Relaxed point defects in AgO (P21/c)

Each is one defect in a periodic cell, named by the atoms that it adds and removes. Nearby atoms may have rearranged, and its site needn't be the most stable one. Unless it was free, the lattice is the bulk crystal's, which may come from another functional.

One Ag vacancy (Ag47O48), relaxed in r2SCAN:
95
Lattice="-9.9607 0 -5.2981 7.4314 7.0573 -5.2837 7.4314 -7.0573 -5.2837" pbc="T T T"
Ag 4.112 -1.734 -13.271
Ag 4.122 1.742 -13.323
Ag 6.975 0.025 -13.23
O -0.379 -2.937 -12.068
O -0.369 0.589 -12.073
O 5.418 0.603 -12.066
O -0.365 4.119 -12.04
O 1.922 -1.18 -11.753
O 7.709 -1.183 -11.752
O 1.935 2.339 -11.755
Ag 0.336 -5.303 -10.562
Ag -2.504 -3.594 -10.577
Ag 3.251 -3.545 -10.588
Ag 0.365 -1.77 -10.585
Ag 6.153 -1.77 -10.589
Ag 3.269 -0.012 -10.601
Ag 9.061 -0.02 -10.587
Ag 0.373 1.758 -10.587
Ag 6.162 1.764 -10.579
Ag 3.278 3.512 -10.604
Ag 0.361 5.31 -10.568
O -1.19 -2.375 -9.423
O 4.596 -2.371 -9.424
O 10.429 -2.337 -9.403
O -1.187 1.167 -9.421
O 4.6 1.158 -9.423
O 10.408 1.153 -9.423
O -1.182 4.695 -9.405
O 4.598 4.69 -9.429
O -1.178 -5.8 -9.341
O 1.123 -4.125 -9.099
O 6.918 -4.124 -9.071
O 1.108 -0.599 -9.101
O 6.896 -0.603 -9.101
O 12.711 -0.574 -9.093
O 1.115 2.928 -9.099
O 6.899 2.928 -9.091
O 1.108 6.486 -9.098
Ag 2.461 -5.307 -7.939
Ag -0.438 -3.532 -7.932
Ag 5.344 -3.524 -7.931
Ag -3.345 -1.764 -7.935
Ag 2.447 -1.763 -7.933
Ag 8.242 -1.77 -7.939
Ag -6.243 0.012 -7.924
Ag -0.443 0.001 -7.933
Ag 5.345 -0.001 -7.933
Ag 11.145 -0.012 -7.941
Ag -3.34 1.77 -7.927
Ag 2.455 1.763 -7.933
Ag 8.247 1.764 -7.931
Ag -0.442 3.524 -7.935
Ag 5.34 3.532 -7.933
Ag 2.441 5.307 -7.926
O 3.794 -6.486 -6.768
O -1.997 -2.928 -6.775
O 3.787 -2.928 -6.767
O -7.809 0.574 -6.773
O -1.994 0.603 -6.765
O 3.794 0.599 -6.764
O -2.016 4.124 -6.795
O 3.779 4.125 -6.767
O 6.084 -4.695 -6.46
O -5.527 2.337 -6.463
O 6.08 5.8 -6.525
O 0.304 -4.69 -6.437
O -5.506 -1.153 -6.443
O 0.302 -1.158 -6.442
O 6.089 -1.167 -6.445
O 0.306 2.371 -6.442
O 6.092 2.375 -6.442
Ag 4.541 -5.31 -5.298
Ag 1.624 -3.512 -5.262
Ag -1.26 -1.764 -5.286
Ag 4.529 -1.758 -5.279
Ag -4.159 0.02 -5.279
Ag 1.633 0.012 -5.265
Ag 7.431 0 -5.284
Ag -1.251 1.77 -5.276
Ag 4.537 1.77 -5.281
Ag 1.651 3.545 -5.278
Ag 7.406 3.594 -5.288
Ag 4.566 5.303 -5.304
O 2.967 -2.339 -4.111
O -2.807 1.183 -4.114
O 2.98 1.18 -4.112
O 5.267 -4.119 -3.826
O -0.516 -0.603 -3.799
O 5.271 -0.589 -3.792
O 5.281 2.937 -3.797
Ag 3.716 -3.529 -2.642
Ag -2.073 -0.025 -2.636
Ag 0.79 1.734 -2.595
Ag 3.716 3.529 -2.642
Ag 0.78 -1.742 -2.542
